Relaxed crystal structures

Ta3InC2S2 (P63/mmc), relaxed in r2SCAN:
{"group": "P6_3/mmc", "cell": {"a": 3.184, "c": 28.311}, "sites": [["Ta", "2a", 0, 0, 0], ["C", "4f", "1/3", "2/3", 0.0448], ["Ta", "4f", "2/3", "1/3", 0.0908], ["S", "4f", "1/3", "2/3", 0.149], ["In", "2b", 0, 0, 0.25]]}

Ta3PbC2S2 (P63/mmc), relaxed in r2SCAN:
{"group": "P6_3/mmc", "cell": {"a": 3.214, "c": 28.545}, "sites": [["Ta", "2a", 0, 0, 0], ["C", "4f", "1/3", "2/3", 0.0442], ["Ta", "4f", "2/3", "1/3", 0.0896], ["S", "4f", "1/3", "2/3", 0.1466], ["Pb", "2c", "1/3", "2/3", 0.25]]}

LiTa3C2S2 (R-3m), relaxed in r2SCAN:
{"group": "R-3m", "cell": {"a": 3.194, "c": 35.568}, "sites": [["Ta", "3a", 0, 0, 0], ["Li", "3b", 0, 0, 0.5], ["C", "6c", 0, 0, 0.2976], ["Ta", "6c", 0, 0, 0.4053], ["S", "6c", 0, 0, 0.2144]]}

Ta3CuC2S2 (R-3m), relaxed in r2SCAN:
{"group": "R-3m", "cell": {"a": 3.199, "c": 35.334}, "sites": [["Ta", "3a", 0, 0, 0], ["Cu", "3b", 0, 0, 0.5], ["C", "6c", 0, 0, 0.2973], ["Ta", "6c", 0, 0, 0.4055], ["S", "6c", 0, 0, 0.2135]]}

Ta3HgC2S2 (R-3m), relaxed in r2SCAN:
{"group": "R-3m", "cell": {"a": 3.178, "c": 44.601}, "sites": [["Ta", "3a", 0, 0, 0], ["Hg", "3b", 0, 0, 0.5], ["C", "6c", 0, 0, 0.3617], ["Ta", "6c", 0, 0, 0.2757], ["S", "6c", 0, 0, 0.4277]]}

Ta3Hg2C2 (R-3m), relaxed in PBEsol:
{"group": "R-3m", "cell": {"a": 3.132, "c": 36.482}, "sites": [["Ta", "3a", 0, 0, 0], ["C", "6c", 0, 0, 0.2973], ["Ta", "6c", 0, 0, 0.4012], ["Hg", "6c", 0, 0, 0.1328]]}

Zr2Ta3C4Bi2 (P-3m1), relaxed in PBEsol:
{"group": "P-3m1", "cell": {"a": 3.23, "c": 18.886}, "sites": [["Ta", "1a", 0, 0, 0], ["C", "2d", "1/3", "2/3", 0.0656], ["Ta", "2d", "2/3", "1/3", 0.1336], ["C", "2c", 0, 0, 0.1999], ["Zr", "2d", "1/3", "2/3", 0.266], ["Bi", "2d", "2/3", "1/3", 0.4034]]}

Zr2Ta3Hg2C4 (P-3m1), relaxed in PBEsol:
{"group": "P-3m1", "cell": {"a": 3.205, "c": 17.365}, "sites": [["Ta", "1a", 0, 0, 0], ["C", "2d", "1/3", "2/3", 0.0715], ["Ta", "2d", "2/3", "1/3", 0.1461], ["C", "2c", 0, 0, 0.2185], ["Zr", "2d", "1/3", "2/3", 0.29], ["Hg", "2d", "2/3", "1/3", 0.4294]]}

Sc2Ta3Hg2C4 (P-3m1), relaxed in r2SCAN:
{"group": "P-3m1", "cell": {"a": 3.207, "c": 17.518}, "sites": [["Ta", "1a", 0, 0, 0], ["C", "2d", "1/3", "2/3", 0.0719], ["Ta", "2d", "2/3", "1/3", 0.1455], ["C", "2c", 0, 0, 0.218], ["Sc", "2d", "1/3", "2/3", 0.2889], ["Hg", "2d", "2/3", "1/3", 0.4265]]}

Zr2Ta3Hg2C4 (P-3m1), relaxed in r2SCAN:
{"group": "P-3m1", "cell": {"a": 3.229, "c": 17.488}, "sites": [["Ta", "1a", 0, 0, 0], ["C", "2d", "1/3", "2/3", 0.0712], ["Ta", "2d", "2/3", "1/3", 0.1458], ["C", "2c", 0, 0, 0.2179], ["Zr", "2d", "1/3", "2/3", 0.2895], ["Hg", "2d", "2/3", "1/3", 0.4293]]}

Ti2Ta3Hg2C4 (P-3m1), relaxed in r2SCAN:
{"group": "P-3m1", "cell": {"a": 3.153, "c": 17.061}, "sites": [["Ta", "1a", 0, 0, 0], ["C", "2d", "1/3", "2/3", 0.0742], ["Ta", "2d", "2/3", "1/3", 0.1511], ["C", "2c", 0, 0, 0.2287], ["Ti", "2d", "1/3", "2/3", 0.29], ["Hg", "2d", "2/3", "1/3", 0.4254]]}

Sc2Ta3Hg2C4 (R-3m), relaxed in r2SCAN:
{"group": "R-3m", "cell": {"a": 3.209, "c": 52.428}, "sites": [["Ta", "3a", 0, 0, 0], ["C", "6c", 0, 0, 0.3574], ["Ta", "6c", 0, 0, 0.2847], ["C", "6c", 0, 0, 0.0728], ["Sc", "6c", 0, 0, 0.4298], ["Hg", "6c", 0, 0, 0.191]]}

Sc2Ta3Hg2C4 (P63/mmc), relaxed in r2SCAN:
{"group": "P6_3/mmc", "cell": {"a": 3.195, "c": 35.132}, "sites": [["Ta", "2b", 0, 0, 0.25], ["C", "4f", "1/3", "2/3", 0.2125], ["Ta", "4f", "2/3", "1/3", 0.1771], ["C", "4e", 0, 0, 0.1403], ["Sc", "4f", "1/3", "2/3", 0.1041], ["Hg", "4f", "2/3", "1/3", 0.0364]]}
